Relaxed point defects in Ti6Ge5 (Ibam)

Each is one defect in a periodic cell, named by the atoms that it adds and removes. Nearby atoms may have rearranged, and its site needn't be the most stable one. Unless it was free, the lattice is the bulk crystal's, which may come from another functional.

One interstitial He atom (Ge10HeTi12), relaxed in r2SCAN with the lattice free:
23
Lattice="-0.005 0.0147 -5.2451 3.8201 8.6051 7.8485 15.5423 17.0814 15.7048" pbc="T T T"
Ge 2.362 5.066 -0.028
Ti 5.049 5.576 0.024
Ti 2.936 6.186 2.575
Ti 5.821 7.552 2.571
He 4.362 7.098 5.118
Ti 5.891 9.749 5.192
Ge 8.565 9.758 5.2
Ti 7.766 11.861 6.529
Ge 6.97 9.768 7.817
Ge 10.246 12.026 7.819
Ti 7.773 11.853 9.125
Ti 11.673 13.859 9.134
Ge 12.371 15.974 10.438
Ge 9.28 13.599 10.471
Ge 15.524 17.412 11.68
Ti 11.688 13.856 11.761
Ti 14.628 19.72 13.048
Ge 10.799 16.005 13.062
Ti 13.518 16.124 13.053
Ge 15.532 17.375 14.399
Ti 13.443 18.218 15.666
Ti 16.507 19.668 15.664
Ge 17.132 20.754 18.294
